Relaxed structures: Pbca HfO2(010) on Fm-3m Li2Se(111)

3 cells of HfO2(010) on 5 of Li2Se(111), with [10-1] along [1-21]; the film is strained by +1.3% and −3.8% in the plane and +1.3% along its normal. The learned potential PET-MAD placed the film on the substrate, for up to three pairs of terminations. DFT then relaxed up to 6 Å on each side of the interface, with the rest of the substrate held and the rest of the film rigid, and the same atoms of each slab alone.

The interface (48 Hf, 60 Li, 96 O and 30 Se atoms), relaxed in r2SCAN+rVV10:
234
Lattice="0 7.292 0 -10.5252 -3.646 0 0 0 53.76" pbc="T T F"
Li -10.523 -3.645 6.995
Li -8.418 0.001 6.995
Li -4.208 0.001 6.995
Li -6.313 3.648 6.995
Li -2.103 3.648 6.995
Se -8.419 -2.431 7.668
Se -10.524 1.215 7.668
Se -6.314 1.215 7.668
Se -2.104 1.215 7.668
Se -4.209 4.861 7.668
Li -10.521 -1.211 8.565
Li -6.311 -1.211 8.565
Li -8.416 2.435 8.565
Li -4.206 2.435 8.565
Li -2.101 6.081 8.565
Li -8.421 -2.433 10.257
Li -6.316 1.214 10.257
Li -2.106 1.214 10.257
Li -4.211 4.86 10.257
Li -0.001 4.86 10.257
Se -6.318 -1.216 11.128
Se -8.423 2.43 11.128
Se -4.213 2.43 11.128
Se -0.003 2.43 11.128
Se -2.108 6.076 11.128
Li -8.42 0 11.97
Li -4.21 0 11.97
Li 0 0 11.97
Li -6.315 3.646 11.97
Li -2.105 3.646 11.97
Li -6.315 -1.215 13.688
Li -8.42 2.431 13.688
Li -4.21 2.431 13.688
Li 0 2.431 13.688
Li -2.105 6.077 13.688
Se -8.42 0 14.548
Se -4.21 0 14.548
Se 0 0 14.548
Se -6.315 3.646 14.548
Se -2.105 3.646 14.548
Li -8.42 -2.431 15.407
Li -6.315 1.215 15.407
Li -2.105 1.215 15.407
Li -4.21 4.861 15.407
Li 0 4.861 15.407
Li -8.42 0 17.126
Li -4.21 0 17.126
Li 0 0 17.126
Li -6.315 3.646 17.126
Li -2.105 3.646 17.126
Se -8.42 -2.431 17.985
Se -6.315 1.215 17.985
Se -2.105 1.215 17.985
Se -4.21 4.861 17.985
Se 0 4.861 17.985
Li -6.315 -1.215 18.845
Li -8.42 2.431 18.845
Li -4.21 2.431 18.845
Li 0 2.431 18.845
Li -2.105 6.077 18.845
Li -8.42 -2.431 20.563
Li -6.315 1.215 20.563
Li -2.105 1.215 20.563
Li -4.21 4.861 20.563
Li 0 4.861 20.563
Se -10.485 -1.17 21.37
Se -6.333 -1.226 21.445
Se -8.359 2.425 21.446
Se -2.19 6.07 21.358
Se -4.187 2.403 21.527
Li -0.047 -0.016 21.969
Li -8.351 -0.017 22.319
Li -2.062 3.663 22.271
Li -4.344 -0.041 22.374
Li -6.178 3.726 22.401
Li -0.054 2.372 23.902
Li -8.404 3.061 23.875
Li -2.193 6.06 23.909
Li -4.111 2.364 24.167
Se -0.204 -0.034 24.324
Se -1.89 3.748 24.836
Se -6.215 3.453 25.173
Se -4.261 0.008 25.311
Li -6.501 -1.485 25.486
Se -8.758 -0.43 25.533
Li -10.323 1.561 25.633
Li -3.961 4.811 25.577
Li -6.594 1.152 25.74
Li -2.073 1.383 25.85
Li -9.695 -2.74 26.163
O -0.615 1.26 27.236
O -9.764 2.603 27.219
O -6.37 -1.426 27.362
O -2.974 2.285 27.355
O -3.767 4.924 27.39
O -7.095 1.324 27.507
Hf -4.709 -0.728 28.163
Hf -7.898 -0.404 28.17
Hf -1.298 2.879 28.248
Hf -8.133 2.842 28.346
Hf -4.412 3.279 28.271
Hf -0.825 6.916 28.383
O -8.172 -2.445 29.13
O -9.809 -0.516 29.127
O -1.119 4.876 29.081
O -2.754 -0.474 29.167
O -4.647 1.211 29.196
O -6.255 3.18 29.258
O -6.37 -0.495 29.689
O -8.177 1.291 29.7
O -1.113 1.322 29.684
O -9.851 3.136 29.738
O -2.854 3.163 29.707
O -4.629 4.993 29.683
Hf -9.727 -2.197 30.6
Hf -10.021 1.123 30.603
Hf -3.012 1.16 30.595
Hf -6.24 1.415 30.593
Hf -6.487 4.849 30.591
Hf -2.748 5.098 30.581
O -8.1 -1.416 31.541
O -3.704 -0.536 31.548
O -7.244 3.128 31.546
O -0.213 3.098 31.533
O -1.075 5.847 31.528
O -4.586 2.19 31.566
O -2.836 4.049 32.349
O -9.859 -3.237 32.364
O -6.343 0.391 32.362
O -9.006 1.288 32.367
O -1.979 1.296 32.367
O -5.485 4.943 32.366
Hf -4.741 -0.64 33.308
Hf -8.016 -0.395 33.306
Hf -8.249 3.006 33.308
Hf -1.233 3.006 33.308
Hf -4.507 3.251 33.306
Hf -0.999 6.897 33.306
O -8.064 -2.324 34.244
O -4.555 1.322 34.244
O -1.047 4.968 34.244
O -9.897 -0.57 34.263
O -2.88 -0.57 34.263
O -6.389 3.076 34.263
O -6.403 -0.564 34.713
O -8.078 1.328 34.693
O -1.061 1.328 34.693
O -9.911 3.082 34.713
O -2.894 3.082 34.713
O -4.57 4.974 34.693
Hf -9.726 -2.246 35.648
Hf -6.217 1.4 35.648
Hf -2.709 5.046 35.648
Hf -9.958 1.152 35.65
Hf -2.941 1.152 35.65
Hf -6.45 4.798 35.65
O -8.986 -0.536 36.594
O -1.97 -0.536 36.594
O -4.617 0.362 36.599
O -5.478 3.11 36.594
O -8.125 4.008 36.599
O -1.109 4.008 36.599
O -6.37 -1.46 37.407
O -7.234 1.288 37.412
O -0.217 1.288 37.412
O -9.879 2.186 37.407
O -2.862 2.186 37.407
O -3.725 4.934 37.412
Hf -4.694 -0.67 38.356
Hf -7.968 -0.423 38.357
Hf -8.202 2.976 38.356
Hf -1.185 2.976 38.356
Hf -4.46 3.223 38.357
Hf -0.951 6.869 38.357
O -8.154 -2.388 39.293
O -9.829 -0.497 39.313
O -2.812 -0.497 39.313
O -4.646 1.258 39.293
O -6.321 3.148 39.313
O -1.137 4.904 39.293
O -8.142 1.254 39.742
O -1.125 1.254 39.742
O -4.633 4.9 39.742
O -6.31 -0.501 39.762
O -9.818 3.145 39.762
O -2.801 3.145 39.762
Hf -9.769 -2.217 40.699
Hf -10.002 1.18 40.698
Hf -2.985 1.18 40.698
Hf -6.26 1.429 40.699
Hf -6.493 4.826 40.698
Hf -2.752 5.075 40.699
O -3.727 -0.535 41.646
O -7.236 3.111 41.646
O -0.219 3.111 41.646
O -8.091 -1.435 41.661
O -4.583 2.211 41.661
O -1.075 5.857 41.661
O -9.837 -3.277 42.455
O -6.328 0.369 42.455
O -8.963 1.277 42.469
O -1.947 1.277 42.469
O -2.82 4.015 42.455
O -5.455 4.923 42.469
Hf -4.76 -0.687 43.419
Hf -7.968 -0.377 43.422
Hf -8.268 2.959 43.419
Hf -1.251 2.959 43.419
Hf -4.46 3.269 43.422
Hf -0.952 6.915 43.422
O -8.128 -2.327 44.292
O -9.897 -0.502 44.3
O -2.88 -0.502 44.3
O -4.62 1.319 44.292
O -6.389 3.144 44.3
O -1.111 4.965 44.292
O -6.396 -0.626 44.876
O -8.017 1.329 44.875
O -1 1.329 44.875
O -9.904 3.02 44.876
O -2.887 3.02 44.876
O -4.509 4.976 44.875
Hf -9.582 -2.178 45.731
Hf -10.006 0.995 45.72
Hf -2.989 0.995 45.72
Hf -6.074 1.468 45.731
Hf -6.498 4.641 45.72
Hf -2.565 5.114 45.731
O -9.177 -0.506 46.714
O -2.16 -0.506 46.714
O -5.668 3.14 46.714
O -4.63 0.621 46.766
O -8.139 4.267 46.766
O -1.122 4.267 46.766

The strained slab of Pbca HfO2(010) alone (48 Hf and 96 O atoms), relaxed in r2SCAN+rVV10:
144
Lattice="0 7.292 0 -10.5252 -3.646 0 0 0 33.6" pbc="T T F"
O -6.374 -1.241 7.069
O -7.373 1.321 7.119
O -0.356 1.321 7.119
O -9.883 2.405 7.069
O -2.866 2.405 7.069
O -3.864 4.966 7.119
Hf -4.733 -0.823 8.084
Hf -7.818 -0.353 8.07
Hf -8.241 2.823 8.084
Hf -1.225 2.823 8.084
Hf -4.31 3.293 8.07
Hf -0.801 6.939 8.07
O -8.142 -2.448 8.94
O -9.758 -0.491 8.946
O -2.742 -0.491 8.946
O -4.633 1.198 8.94
O -6.25 3.155 8.946
O -1.125 4.844 8.94
O -6.362 -0.502 9.519
O -8.134 1.32 9.51
O -1.117 1.319 9.51
O -9.87 3.144 9.519
O -2.854 3.144 9.519
O -4.626 4.965 9.51
Hf -9.716 -2.203 10.384
Hf -10.009 1.139 10.388
Hf -2.993 1.139 10.388
Hf -6.207 1.443 10.384
Hf -6.501 4.785 10.388
Hf -2.699 5.089 10.384
O -8.076 -1.45 11.349
O -3.697 -0.544 11.337
O -4.568 2.196 11.349
O -7.205 3.102 11.337
O -0.188 3.102 11.337
O -1.06 5.842 11.349
O -9.839 -3.249 12.152
O -6.33 0.397 12.152
O -8.987 1.292 12.165
O -1.97 1.292 12.165
O -2.822 4.043 12.152
O -5.478 4.938 12.165
Hf -4.727 -0.643 13.105
Hf -8.002 -0.397 13.103
Hf -8.236 3.003 13.105
Hf -1.219 3.003 13.105
Hf -4.494 3.249 13.103
Hf -0.985 6.895 13.103
O -8.05 -2.327 14.041
O -4.542 1.319 14.041
O -1.033 4.965 14.041
O -9.883 -0.573 14.059
O -2.866 -0.573 14.059
O -6.375 3.073 14.059
O -6.389 -0.567 14.509
O -8.064 1.325 14.49
O -1.047 1.325 14.49
O -9.897 3.08 14.509
O -2.88 3.079 14.509
O -4.556 4.971 14.49
Hf -9.712 -2.249 15.445
Hf -9.944 1.149 15.447
Hf -2.927 1.149 15.447
Hf -6.204 1.397 15.445
Hf -6.436 4.795 15.447
Hf -2.695 5.043 15.445
O -8.973 -0.539 16.39
O -1.956 -0.539 16.39
O -4.603 0.359 16.395
O -5.464 3.107 16.39
O -8.111 4.005 16.395
O -1.095 4.005 16.395
O -6.356 -1.463 17.204
O -7.22 1.285 17.209
O -0.203 1.285 17.209
O -9.865 2.183 17.204
O -2.848 2.183 17.204
O -3.711 4.931 17.209
Hf -4.68 -0.673 18.153
Hf -7.954 -0.426 18.154
Hf -8.188 2.973 18.153
Hf -1.171 2.973 18.153
Hf -4.446 3.22 18.154
Hf -0.937 6.866 18.154
O -8.14 -2.39 19.089
O -9.815 -0.5 19.11
O -2.798 -0.5 19.11
O -4.632 1.256 19.089
O -6.307 3.146 19.11
O -1.123 4.902 19.089
O -8.128 1.251 19.539
O -1.111 1.251 19.539
O -4.62 4.897 19.539
O -6.296 -0.504 19.559
O -9.804 3.142 19.559
O -2.788 3.142 19.559
Hf -9.755 -2.22 20.496
Hf -9.988 1.177 20.494
Hf -2.971 1.177 20.494
Hf -6.246 1.426 20.496
Hf -6.479 4.823 20.494
Hf -2.738 5.072 20.496
O -3.713 -0.538 21.443
O -7.222 3.108 21.443
O -0.205 3.108 21.443
O -8.077 -1.437 21.458
O -4.569 2.209 21.458
O -1.061 5.855 21.458
O -9.823 -3.28 22.252
O -6.314 0.366 22.252
O -8.95 1.274 22.265
O -1.933 1.274 22.265
O -2.806 4.012 22.252
O -5.441 4.92 22.265
Hf -4.746 -0.69 23.216
Hf -7.955 -0.38 23.218
Hf -8.254 2.956 23.216
Hf -1.238 2.956 23.216
Hf -4.446 3.266 23.218
Hf -0.938 6.912 23.218
O -8.114 -2.329 24.089
O -9.883 -0.505 24.096
O -2.866 -0.505 24.096
O -4.606 1.317 24.089
O -6.375 3.141 24.096
O -1.097 4.963 24.089
O -6.382 -0.629 24.673
O -8.003 1.327 24.671
O -0.986 1.327 24.671
O -9.89 3.017 24.673
O -2.873 3.017 24.673
O -4.495 4.973 24.671
Hf -9.568 -2.18 25.528
Hf -9.992 0.993 25.517
Hf -2.975 0.992 25.517
Hf -6.06 1.466 25.528
Hf -6.484 4.639 25.517
Hf -2.551 5.112 25.528
O -9.163 -0.509 26.511
O -2.146 -0.509 26.511
O -5.655 3.137 26.511
O -4.616 0.618 26.563
O -8.125 4.264 26.563
O -1.108 4.264 26.563
